Relaxed point defects in BCuS2 (Pca21)

Each is one defect in a periodic cell, named by the atoms that it adds and removes. Nearby atoms may have rearranged, and its site needn't be the most stable one. Unless it was free, the lattice is the bulk crystal's, which may come from another functional.

One interstitial H atom (B32Cu32HS64, charge +1), loosely relaxed in r2SCAN+rVV10:
129
Lattice="0 6.9962 -11.163 0 6.9962 11.163 11.4388 6.9962 0" pbc="T T T"
S 7.827 12.95 -9.216
S 2.364 9.822 -8.939
S 5.23 11.227 -8.938
B 7.084 11.387 -8.375
Cu 1.329 7.914 -8.344
B 4.182 9.727 -8.337
Cu 9.92 13.109 -8.342
S 4.302 9.482 -6.429
S 7.16 11.556 -6.445
S 1.692 7.715 -6.137
S 10.274 13.293 -6.136
B 0.706 6.133 -5.593
B 3.556 7.908 -5.586
Cu 0.627 9.65 -5.583
Cu 6.358 9.653 -5.579
Cu 3.484 11.374 -5.571
Cu 9.211 11.356 -5.585
B 6.431 13.132 -5.595
B 9.295 14.874 -5.598
S 0.757 5.954 -3.636
S 3.614 8.069 -3.632
S 9.339 8.057 -3.633
S 6.476 12.95 -3.632
S 9.344 15.052 -3.635
S 0.488 2.812 -3.355
S 3.346 4.21 -3.384
S 0.489 9.809 -3.357
S 6.209 9.81 -3.354
S 9.069 11.197 -3.36
S 3.345 11.205 -3.346
B 1.5 4.378 -2.812
Cu 4.384 6.12 -2.769
Cu 1.521 7.894 -2.76
Cu 7.244 7.897 -2.76
B 4.361 9.638 -2.8
B 10.079 9.631 -2.802
B 1.495 11.375 -2.802
B 7.225 11.374 -2.805
Cu 10.1 13.109 -2.76
Cu 7.247 14.897 -2.778
B 10.08 16.628 -2.803
Cu 4.379 13.116 -2.749
S 1.418 4.554 -0.873
S 4.272 9.44 -0.869
S 9.997 9.45 -0.867
S 7.144 11.549 -0.869
S 1.421 11.553 -0.863
S 9.998 16.448 -0.866
S 4.018 6.289 -0.563
S 1.159 7.708 -0.555
S 6.884 7.71 -0.554
S 9.742 13.288 -0.553
S 6.895 14.716 -0.568
S 4.037 13.283 -0.52
B 5.021 14.873 -0.126
Cu 2.234 2.658 -0.004
Cu 5.085 4.356 -0.009
B 2.139 6.128 -0.023
B 7.867 6.132 -0.019
B 5.006 7.861 -0.025
B 10.722 7.875 -0.019
Cu 2.223 9.641 -0.01
Cu 7.948 9.643 -0.002
Cu 5.096 11.334 -0.026
Cu 10.807 11.349 -0.006
B 2.14 13.13 -0.028
B 7.866 13.119 -0.024
B 10.721 14.869 -0.019
Cu 7.953 16.655 -0.002
Cu 10.808 18.348 -0.003
S 2.095 5.95 1.943
S 4.961 8.016 1.941
S 10.679 8.057 1.946
S 7.796 12.944 1.941
S 10.67 15.045 1.947
S 5.022 15.196 1.913
S 2.061 12.943 1.951
S 2.363 9.788 2.216
S 8.094 9.803 2.225
S 5.249 11.122 2.189
S 10.944 11.194 2.221
S 8.08 16.805 2.227
S 10.934 18.178 2.224
H 4.152 14.209 2.295
B 1.342 4.39 2.785
Cu 4.175 6.116 2.829
Cu 1.326 7.883 2.819
Cu 7.056 7.892 2.821
B 4.216 9.575 2.769
B 9.936 9.63 2.784
B 1.331 11.338 2.788
B 7.087 11.359 2.785
Cu 9.905 13.105 2.819
Cu 7.062 14.882 2.838
B 9.931 16.614 2.785
Cu 3.952 12.623 3.106
S 1.436 4.556 4.719
S 4.298 9.439 4.706
S 10.019 9.452 4.716
S 1.426 11.541 4.719
S 7.156 11.548 4.716
S 10.018 16.448 4.718
S 4.553 6.296 5.032
S 1.69 7.707 5.027
S 7.417 7.709 5.027
S 10.27 13.292 5.03
S 7.419 14.71 5.041
S 4.573 13.336 5.056
Cu 3.496 11.366 5.536
B 0.707 6.13 5.569
B 3.568 7.87 5.564
Cu 0.629 9.636 5.584
Cu 6.349 9.643 5.571
Cu 9.209 11.353 5.578
B 6.457 13.127 5.577
B 9.301 14.874 5.569
S 0.755 5.954 7.532
S 3.615 8.06 7.524
S 6.485 12.95 7.532
S 6.208 9.814 7.796
S 9.069 11.198 7.805
B 4.359 9.642 8.33
Cu 1.522 7.893 8.404
B 7.226 11.373 8.36
Cu 10.1 13.111 8.405
S 4.271 9.461 10.265
S 7.138 11.554 10.296
S 1.17 7.715 10.615
S 9.747 13.29 10.611

One interstitial H atom (B32Cu32HS64, charge -1), relaxed in r2SCAN+rVV10:
129
Lattice="0 6.9962 -11.163 0 6.9962 11.163 11.4388 6.9962 0" pbc="T T T"
S 7.813 12.934 -9.221
S 2.367 9.831 -8.913
S 5.23 11.187 -8.917
Cu 1.332 7.887 -8.355
B 7.084 11.355 -8.385
Cu 9.912 13.098 -8.355
B 4.214 9.61 -8.328
S 4.295 9.465 -6.405
S 7.17 11.542 -6.449
S 1.711 7.704 -6.147
S 10.287 13.283 -6.15
B 0.726 6.128 -5.614
B 3.586 7.875 -5.585
Cu 0.638 9.638 -5.612
Cu 6.367 9.633 -5.594
Cu 9.222 11.347 -5.596
Cu 3.489 11.369 -5.561
B 6.442 13.115 -5.588
B 9.307 14.861 -5.606
S 0.771 5.953 -3.658
S 9.357 15.03 -3.652
S 9.349 8.049 -3.638
S 3.626 8.052 -3.623
S 6.493 12.944 -3.635
S 0.501 2.814 -3.362
S 3.36 4.193 -3.387
S 0.497 9.794 -3.387
S 6.217 9.799 -3.366
S 9.078 11.186 -3.37
S 3.359 11.205 -3.336
B 1.522 4.388 -2.821
Cu 4.392 6.098 -2.764
Cu 1.527 7.886 -2.766
Cu 7.247 7.88 -2.767
B 4.372 9.631 -2.799
B 10.09 9.627 -2.808
B 1.499 11.349 -2.808
B 7.233 11.363 -2.803
Cu 10.119 13.1 -2.773
B 10.092 16.6 -2.812
Cu 4.409 13.125 -2.724
Cu 7.299 14.865 -2.721
S 1.43 4.599 -0.9
S 9.989 9.435 -0.874
S 4.305 9.465 -0.863
S 1.353 11.492 -0.881
S 7.175 11.544 -0.883
S 10.019 16.409 -0.887
S 4.048 6.297 -0.554
S 1.209 7.73 -0.556
S 6.886 7.694 -0.558
S 9.858 13.228 -0.557
S 6.978 14.625 -0.554
S 3.937 13.278 -0.534
B 2.09 13.043 -0.063
B 7.97 13.153 -0.1
Cu 2.077 2.677 -0.036
Cu 5.091 4.348 0.022
B 2.169 6.143 -0.033
B 7.846 6.099 -0.023
B 10.691 7.844 -0.04
B 5.016 7.878 -0.022
Cu 7.942 9.633 -0.017
Cu 2.257 9.656 -0.002
Cu 10.869 11.276 0.016
Cu 5.113 11.386 -0.016
B 10.764 14.843 -0.043
Cu 7.952 16.578 -0.03
Cu 10.747 18.323 0.003
B 4.139 14.952 0.315
H 3.054 15.057 0.779
S 2.109 5.953 1.94
S 10.672 8.041 1.932
S 4.969 8.057 1.943
S 2.089 12.926 1.928
S 7.863 12.923 1.925
S 10.692 15.043 1.932
S 5.023 15.084 2.008
S 2.383 9.802 2.224
S 8.096 9.795 2.214
S 5.244 11.207 2.218
S 10.961 11.188 2.233
S 8.108 16.8 2.206
S 10.955 18.18 2.22
B 1.368 4.382 2.793
Cu 4.203 6.116 2.822
Cu 1.34 7.89 2.822
Cu 7.06 7.883 2.823
B 4.233 9.637 2.773
B 9.941 9.618 2.771
B 1.365 11.367 2.773
B 7.105 11.377 2.767
Cu 4.202 13.127 2.821
Cu 9.925 13.105 2.824
Cu 7.121 14.862 2.794
B 9.944 16.617 2.769
S 1.448 4.559 4.725
S 4.315 9.447 4.71
S 10.024 9.441 4.705
S 1.449 11.543 4.707
S 7.167 11.541 4.711
S 10.029 16.435 4.708
S 4.562 6.292 5.032
S 1.705 7.707 5.031
S 7.424 7.699 5.026
S 4.568 13.294 5.035
S 10.282 13.284 5.029
S 7.426 14.697 5.021
B 0.717 6.128 5.57
B 3.586 7.873 5.567
Cu 0.637 9.643 5.574
Cu 6.361 9.64 5.586
Cu 9.214 11.343 5.577
Cu 3.501 11.353 5.555
B 6.446 13.117 5.564
B 9.301 14.863 5.56
S 0.764 5.938 7.527
S 3.627 8.047 7.531
S 6.491 12.928 7.529
S 6.219 9.774 7.814
S 9.072 11.172 7.805
Cu 1.528 7.893 8.385
B 4.361 9.617 8.372
B 7.221 11.34 8.366
Cu 10.101 13.09 8.394
S 4.231 9.507 10.284
S 7.137 11.512 10.302
S 1.089 7.654 10.568
S 9.712 13.265 10.601

One interstitial H atom (B32Cu32HS64, atomic moments summing to 0.9 μB), relaxed in r2SCAN+rVV10:
129
Lattice="0 6.9962 -11.163 0 6.9962 11.163 11.4388 6.9962 0" pbc="T T T"
S 7.813 12.939 -9.218
S 2.363 9.83 -8.9
S 5.227 11.191 -8.916
Cu 1.328 7.883 -8.354
B 7.08 11.365 -8.378
Cu 9.912 13.096 -8.355
B 4.218 9.619 -8.324
S 4.297 9.467 -6.405
S 7.168 11.544 -6.446
S 10.286 13.281 -6.15
S 1.709 7.702 -6.144
B 0.724 6.124 -5.613
B 3.584 7.877 -5.585
Cu 0.639 9.637 -5.613
Cu 6.368 9.633 -5.59
Cu 9.221 11.347 -5.597
Cu 3.487 11.371 -5.56
B 6.439 13.118 -5.591
B 9.306 14.859 -5.614
S 0.769 5.95 -3.652
S 9.36 15.03 -3.657
S 9.346 8.046 -3.639
S 3.625 8.053 -3.623
S 6.485 12.94 -3.637
S 0.497 2.81 -3.363
S 3.358 4.2 -3.391
S 0.496 9.786 -3.387
S 6.216 9.8 -3.362
S 9.077 11.189 -3.371
S 3.353 11.202 -3.335
B 1.518 4.379 -2.827
Cu 4.391 6.104 -2.762
Cu 1.53 7.882 -2.766
Cu 7.246 7.88 -2.767
B 4.371 9.632 -2.798
B 10.084 9.626 -2.812
B 1.492 11.347 -2.809
B 7.232 11.363 -2.805
Cu 10.12 13.103 -2.773
B 10.091 16.599 -2.816
Cu 4.397 13.122 -2.727
Cu 7.303 14.853 -2.737
S 1.442 4.575 -0.892
S 9.992 9.436 -0.877
S 4.302 9.469 -0.86
S 1.352 11.487 -0.879
S 7.17 11.55 -0.882
S 10.028 16.405 -0.886
S 4.052 6.3 -0.552
S 1.208 7.713 -0.557
S 6.887 7.701 -0.557
S 9.861 13.219 -0.558
S 7.026 14.648 -0.567
S 3.934 13.291 -0.534
B 2.08 13.038 -0.056
B 7.971 13.139 -0.09
Cu 2.154 2.653 -0.043
Cu 5.1 4.355 0.018
B 2.177 6.13 -0.02
B 7.844 6.108 -0.019
B 10.687 7.846 -0.036
B 5.018 7.886 -0.014
Cu 2.254 9.646 -0.002
Cu 7.945 9.639 -0.019
Cu 10.881 11.281 0.013
Cu 5.111 11.394 -0.01
B 10.767 14.834 -0.035
Cu 7.982 16.596 -0.018
Cu 10.744 18.324 -0.001
B 4.139 14.967 0.303
H 3.044 15.086 0.767
S 2.111 5.955 1.946
S 10.672 8.04 1.933
S 4.969 8.06 1.947
S 2.086 12.925 1.93
S 7.861 12.919 1.923
S 10.691 15.038 1.935
S 5.01 15.082 1.997
S 2.379 9.801 2.223
S 8.094 9.796 2.212
S 5.241 11.205 2.22
S 10.96 11.186 2.233
S 8.098 16.803 2.219
S 10.949 18.178 2.22
B 1.367 4.389 2.799
Cu 4.204 6.121 2.826
Cu 1.339 7.891 2.824
Cu 7.059 7.885 2.825
B 4.228 9.636 2.776
B 9.937 9.617 2.773
B 1.359 11.362 2.775
B 7.1 11.371 2.771
Cu 4.199 13.126 2.819
Cu 9.924 13.1 2.823
Cu 7.117 14.854 2.789
B 9.944 16.611 2.774
S 1.445 4.56 4.727
S 4.312 9.447 4.712
S 10.025 9.441 4.704
S 1.446 11.542 4.707
S 7.167 11.541 4.713
S 10.029 16.437 4.709
S 4.56 6.292 5.033
S 1.7 7.706 5.03
S 7.423 7.699 5.026
S 4.566 13.295 5.033
S 10.28 13.283 5.029
S 7.425 14.698 5.022
Cu 3.5 11.356 5.55
B 0.715 6.128 5.571
B 3.581 7.872 5.563
Cu 0.637 9.641 5.573
Cu 6.36 9.636 5.583
Cu 9.215 11.344 5.577
B 6.444 13.116 5.563
B 9.302 14.865 5.561
S 0.759 5.937 7.529
S 3.622 8.049 7.528
S 6.488 12.929 7.527
S 6.218 9.773 7.813
S 9.07 11.17 7.804
B 4.352 9.624 8.347
Cu 1.528 7.891 8.382
B 7.219 11.343 8.358
Cu 10.098 13.089 8.394
S 4.271 9.514 10.275
S 7.14 11.518 10.301
S 1.086 7.647 10.563
S 9.708 13.269 10.601
